Relaxed structures: P63mc CdSe(10-10) on R-3 Zn2SiO4(21-31)

4 cells of CdSe(10-10) on 1 of Zn2SiO4(21-31), with [1-21-3] along [1-10-1]; the film is strained by +4.1% and −0.1% in the plane and −1.8% along its normal. The learned potential PET-MAD placed the film on the substrate, for up to three pairs of terminations. DFT then relaxed up to 6 Å on each side of the interface, with the rest of the substrate held and the rest of the film rigid, and the same atoms of each slab alone.

The interface (48 Cd, 120 O, 48 Se, 30 Si and 60 Zn atoms), relaxed in r2SCAN+rVV10:
306
Lattice="8.6096 0 0 0.6978 14.738 0 0 0 56" pbc="T T F"
O 7.141 8.375 7.475
O 7.817 0.298 7.558
Zn 0.173 2.161 7.811
O 1.213 3.754 7.758
O 4.536 7.956 7.843
O 1.685 13.054 7.882
Zn 6.033 0.001 7.987
Zn 7.267 10.04 8.045
O 5.34 13.546 8.021
Zn 2.918 7.164 8.172
O 7.08 3.221 8.291
O 1.406 8.215 8.306
Zn 7.737 5.022 8.488
Si 5.985 7.808 8.462
Si 0.967 14.278 8.602
Zn 2.54 11.674 8.683
O 6.977 11.639 8.81
O 3.179 5.382 8.899
O 6.326 6.253 8.878
O 1.166 0.851 8.967
Si 1.848 4.433 9.088
Si 5.53 12.406 9.117
O 4.32 11.287 9.163
O 5.834 1.226 9.503
O 0.617 5.411 9.579
O 1.19 10.537 9.553
Si 6.517 2.674 9.728
Si 1.399 8.905 9.742
O 6.031 8.813 9.836
Zn 4.874 5.455 9.918
O 8.85 13.689 9.996
O 2.215 3.345 10.249
Zn 8.43 11.81 10.155
O 5.386 3.646 10.383
Zn 4.411 9.733 10.406
O 2.852 8.619 10.478
Zn 0.981 1.905 10.573
O 5.676 13.022 10.63
O 7.785 2.652 10.766
O 8.885 8.294 10.76
Zn 5.361 0.136 11.018
Zn 8.832 6.402 11.17
Zn 3.809 2.963 11.279
Zn 7.222 9.054 11.374
O 4.868 6.451 11.625
O 7.708 10.918 11.719
O 3.837 1.081 11.754
Zn 3.158 7.333 11.89
Zn 9.055 14.152 11.917
O 1.235 0.616 11.977
O 7.311 5.6 12.07
O 1.815 5.985 12.206
O 4.378 10.481 12.288
Zn 5.048 12.319 12.326
O 6.723 0.327 12.372
Zn 7.657 3.726 12.389
Si 2.686 0.438 12.689
Si 6.092 6.483 12.711
O 3.446 3.97 12.894
O 6.654 7.997 12.916
O 3.657 13.584 12.964
Si 2.067 4.767 13.245
Si 7.938 11.569 13.204
O 9.205 12.607 13.152
O 0.8 3.728 13.298
O 6.348 2.752 13.486
O 3.352 8.339 13.534
O 6.559 12.365 13.556
Si 3.913 9.853 13.739
Si 6.622 1.16 13.761
O 2.548 1.247 14.098
Zn 4.952 3.995 14.123
O 5.649 5.825 14.144
Zn 2.351 12.616 14.056
O 8.212 10.373 14.274
O 2.724 10.751 14.417
O 8.049 0.97 14.541
Zn 0.921 2.216 14.536
Zn 6.873 8.998 14.577
O 5.447 0.521 14.689
O 2.291 5.443 14.72
O 5.16 9.877 14.79
Zn 2.771 7.289 15.062
Zn 6.183 13.375 15.165
Zn 1.185 10.063 15.374
Zn 3.899 1.411 15.477
O 2.209 13.561 15.749
O 4.38 3.257 15.819
O 1.223 8.179 15.85
Zn 5.749 6.484 16.003
O 7.231 7.731 15.998
Zn 9.105 14.44 15.963
O 4.644 12.688 16.122
O 7.766 13.065 16.265
O 1.022 2.876 16.395
Zn 1.718 4.705 16.416
O 4.122 7.454 16.441
Zn 5.017 10.822 16.483
Si 8.658 7.54 16.779
Si 3.455 13.586 16.8
O 3.319 0.361 17.005
O 0.809 11.073 16.984
O 0.322 5.948 17.053
O 5.87 4.972 17.241
Si 4.603 3.934 17.294
Si 8.039 11.869 17.335
O 6.773 10.831 17.387
O 8.626 0.704 17.623
O 3.224 4.73 17.645
O 3.711 9.855 17.575
Si 0.578 2.217 17.828
Si 3.984 8.263 17.85
Zn 7.626 4.981 18.145
O 8.52 8.349 18.188
Zn 2.315 11.098 18.212
O 3.011 12.927 18.234
O 4.877 2.738 18.364
O 7.998 3.115 18.506
O 5.411 8.072 18.63
Zn 6.893 9.319 18.625
Zn 3.538 1.363 18.666
O 2.81 7.624 18.778
O 8.263 12.546 18.809
O 1.824 2.242 18.88
Zn 8.743 14.392 19.152
Zn 2.848 5.74 19.255
Zn 6.459 2.428 19.463
Zn 1.262 8.514 19.566
O 7.483 5.926 19.838
O 6.497 0.544 19.939
O 1.742 10.36 19.909
O 3.896 0.096 20.088
Zn 5.77 6.805 20.052
Zn 3.112 13.587 20.093
O 1.309 5.053 20.212
O 4.431 5.43 20.354
O 6.994 9.979 20.484
Zn 7.691 11.808 20.505
O 1.485 14.556 20.53
Zn 1.682 3.187 20.573
Si 8.729 5.95 20.889
Si 6.021 14.643 20.868
O 6.083 3.438 21.073
O 0.681 7.464 21.095
O 6.295 13.051 21.143
O 3.233 12.075 21.33
Si 4.704 4.234 21.424
Si 1.966 11.036 21.383
O 3.438 3.196 21.477
O 0.376 2.219 21.664
O 5.989 7.807 21.712
O 0.587 11.833 21.734
Si 0.628 0.629 21.931
Si 6.568 9.313 21.919
Zn 4.992 12.069 22.203
O 5.211 0.721 22.258
Zn 7.577 3.471 22.319
O 8.308 5.294 22.344
O 2.244 9.845 22.459
Zn 3.567 1.632 22.639
O 5.393 10.231 22.592
O 2.058 0.452 22.696
Zn 0.932 8.434 22.759
O 8.06 0.011 22.869
O 4.916 4.905 22.9
O 7.829 9.332 22.958
Zn 5.506 6.729 23.263
Zn 8.768 12.856 23.329
Zn 3.856 9.557 23.558
Zn 6.512 0.935 23.667
O 3.884 7.65 23.84
O 4.849 13.121 23.822
O 6.811 2.826 23.991
Zn 3.083 13.891 24.065
O 1.306 7.165 24.219
Zn 8.486 5.839 24.284
O 7.243 12.147 24.312
O 1.775 12.519 24.364
O 3.866 2.134 24.522
Zn 4.226 4.032 24.494
Zn 7.644 10.295 24.639
O 6.866 6.899 24.66
Si 2.813 7.041 24.904
Si 6.052 13.085 24.919
O 3.45 10.579 25.164
O 6.71 14.553 25.158
O 3.212 5.508 25.286
Si 6.96 3.44 25.51
Si 2.08 11.403 25.504
O 8.317 4.375 25.553
O 6.221 9.33 25.556
O 0.786 10.402 25.6
O 2.569 0.1 25.757
Si 3.342 1.53 25.952
O 5.593 4.193 25.954
Si 6.665 7.801 26.011
O 2.795 7.908 26.267
Zn 1.119 8.642 26.322
O 5.438 12.507 26.329
Zn 4.933 10.524 26.418
O 7.399 2.216 26.509
O 2.417 2.651 26.656
Zn 4.519 5.722 26.744
Zn 0.604 3.087 26.825
O 8.075 7.979 26.843
Zn 6.297 0.675 26.897
O 2.399 12.139 26.933
Zn 3.857 13.466 27.013
O 4.451 1.188 27.114
O 5.664 7.164 27.086
Se 7.732 13.853 28.669
Cd 3.11 1.845 28.839
Cd 7.405 8.702 28.829
Se 5.254 10.186 28.803
Cd 1.321 12.374 28.805
Se 3.27 6.117 28.918
Se 0.686 2.784 29.252
Cd 5.575 5.159 29.596
Se 3.473 13.89 29.65
Cd 3.393 8.608 29.773
Se 1.034 9.966 29.828
Cd 5.785 12.528 29.928
Se 5.247 2.654 30.13
Cd 7.473 1.181 30.206
Cd 1.261 5.096 30.229
Se 7.63 6.507 30.237
Se 4.238 8.271 32.383
Cd 8.997 10.554 32.376
Se 6.645 11.928 32.398
Cd 2.809 14.201 32.354
Cd 4.345 3.197 32.53
Se 8.39 0.772 32.62
Cd 6.548 6.986 32.62
Se 2.064 4.508 32.655
Se 3.989 0.856 33.653
Cd 8.646 3.198 33.666
Se 6.316 4.541 33.653
Cd 2.363 6.882 33.666
Se 8.643 8.225 33.653
Cd 4.69 10.567 33.666
Se 2.36 11.91 33.653
Cd 7.017 14.251 33.666
Cd 3.18 1.359 36.13
Se 0.847 2.696 36.144
Cd 5.507 5.043 36.13
Se 3.174 6.38 36.144
Cd 7.834 8.727 36.13
Se 5.5 10.064 36.144
Cd 1.551 12.412 36.13
Se 7.827 13.749 36.144
Cd 7.482 1.355 37.345
Se 5.153 2.699 37.332
Cd 1.2 5.04 37.345
Se 7.48 6.383 37.332
Cd 3.526 8.724 37.345
Se 1.197 10.068 37.332
Cd 5.853 12.409 37.345
Se 3.524 13.752 37.332
Se 8.293 0.853 39.823
Cd 4.343 3.201 39.81
Se 2.01 4.538 39.823
Cd 6.67 6.885 39.81
Se 4.337 8.222 39.823
Cd 8.997 10.57 39.81
Se 6.664 11.907 39.823
Cd 2.714 14.254 39.81
Se 3.989 0.856 41.012
Cd 8.646 3.198 41.025
Se 6.316 4.541 41.012
Cd 2.363 6.882 41.025
Se 8.643 8.225 41.012
Cd 4.69 10.567 41.025
Se 2.36 11.91 41.012
Cd 7.017 14.251 41.025
Cd 3.18 1.359 43.489
Se 0.847 2.696 43.503
Cd 5.507 5.043 43.489
Se 3.174 6.38 43.503
Cd 7.834 8.727 43.489
Se 5.5 10.064 43.503
Cd 1.551 12.412 43.489
Se 7.827 13.749 43.503
Cd 7.456 1.376 44.653
Se 5.129 2.711 44.7
Cd 1.173 5.061 44.653
Se 7.456 6.395 44.7
Cd 3.5 8.745 44.653
Se 1.173 10.079 44.7
Cd 5.827 12.43 44.653
Se 3.5 13.764 44.7
Se 8.224 0.899 47.172
Cd 4.357 3.22 47.228
Se 1.941 4.584 47.172
Cd 6.684 6.904 47.228
Se 4.268 8.268 47.172
Cd 9.011 10.589 47.228
Se 6.595 11.953 47.172
Cd 2.728 14.274 47.228
Cd 8.225 3.473 47.725
Cd 1.942 7.157 47.725
Cd 4.269 10.842 47.725
Cd 6.596 14.526 47.725
Se 3.81 0.991 48.516
Se 6.137 4.675 48.516
Se 8.463 8.36 48.516
Se 2.181 12.044 48.516

The strained slab of P63mc CdSe(10-10) alone (48 Cd and 48 Se atoms), relaxed in r2SCAN+rVV10:
96
Lattice="8.6096 0 0 0.6978 14.738 0 0 0 33.6" pbc="T T F"
Se 0.671 2.827 6.865
Se 2.998 6.511 6.864
Se 5.325 10.196 6.864
Se 7.652 13.881 6.864
Cd 2.759 1.628 7.656
Cd 5.086 5.312 7.655
Cd 7.414 8.995 7.655
Cd 1.13 12.68 7.656
Cd 7.497 1.375 8.147
Cd 1.215 5.059 8.148
Cd 3.542 8.743 8.148
Cd 5.868 12.429 8.147
Se 5.083 2.741 8.207
Se 7.41 6.425 8.207
Se 1.127 10.109 8.207
Se 3.452 13.794 8.207
Se 8.266 0.863 10.678
Cd 4.313 3.219 10.724
Se 1.984 4.548 10.678
Cd 6.641 6.903 10.724
Se 4.311 8.232 10.678
Cd 8.967 10.588 10.724
Se 6.638 11.917 10.677
Cd 2.684 14.273 10.724
Se 3.988 0.853 11.873
Cd 8.644 3.194 11.886
Se 6.315 4.538 11.873
Cd 2.361 6.879 11.886
Se 8.642 8.222 11.873
Cd 4.688 10.563 11.886
Se 2.359 11.907 11.873
Cd 7.015 14.248 11.886
Cd 3.178 1.355 14.351
Se 0.845 2.692 14.364
Cd 5.505 5.04 14.351
Se 3.172 6.377 14.364
Cd 7.832 8.724 14.351
Se 5.499 10.061 14.364
Cd 1.549 12.409 14.351
Se 7.826 13.746 14.364
Cd 7.481 1.352 15.565
Se 5.151 2.695 15.552
Cd 1.198 5.037 15.565
Se 7.478 6.38 15.552
Cd 3.525 8.721 15.565
Se 1.195 10.064 15.552
Cd 5.852 12.406 15.565
Se 3.522 13.749 15.552
Se 8.291 0.85 18.044
Cd 4.342 3.197 18.03
Se 2.009 4.535 18.044
Cd 6.669 6.882 18.03
Se 4.335 8.219 18.044
Cd 8.996 10.566 18.03
Se 6.662 11.903 18.044
Cd 2.713 14.251 18.03
Se 3.988 0.853 19.232
Cd 8.644 3.194 19.245
Se 6.315 4.538 19.232
Cd 2.361 6.879 19.245
Se 8.642 8.222 19.232
Cd 4.688 10.563 19.245
Se 2.359 11.907 19.232
Cd 7.015 14.248 19.245
Cd 3.178 1.355 21.709
Se 0.845 2.692 21.723
Cd 5.505 5.04 21.709
Se 3.172 6.377 21.723
Cd 7.832 8.724 21.709
Se 5.499 10.061 21.723
Cd 1.549 12.409 21.709
Se 7.826 13.746 21.723
Cd 7.454 1.373 22.873
Se 5.127 2.707 22.92
Cd 1.171 5.057 22.873
Se 7.454 6.392 22.92
Cd 3.498 8.742 22.873
Se 1.171 10.076 22.92
Cd 5.825 12.426 22.873
Se 3.498 13.761 22.92
Se 8.223 0.896 25.392
Cd 4.356 3.217 25.448
Se 1.94 4.581 25.392
Cd 6.683 6.901 25.448
Se 4.267 8.265 25.392
Cd 9.01 10.586 25.448
Se 6.594 11.95 25.392
Cd 2.727 14.27 25.448
Cd 8.223 3.469 25.945
Cd 1.941 7.154 25.945
Cd 4.268 10.838 25.945
Cd 6.594 14.523 25.945
Se 3.808 0.988 26.736
Se 6.135 4.672 26.736
Se 8.462 8.357 26.736
Se 2.179 12.041 26.736
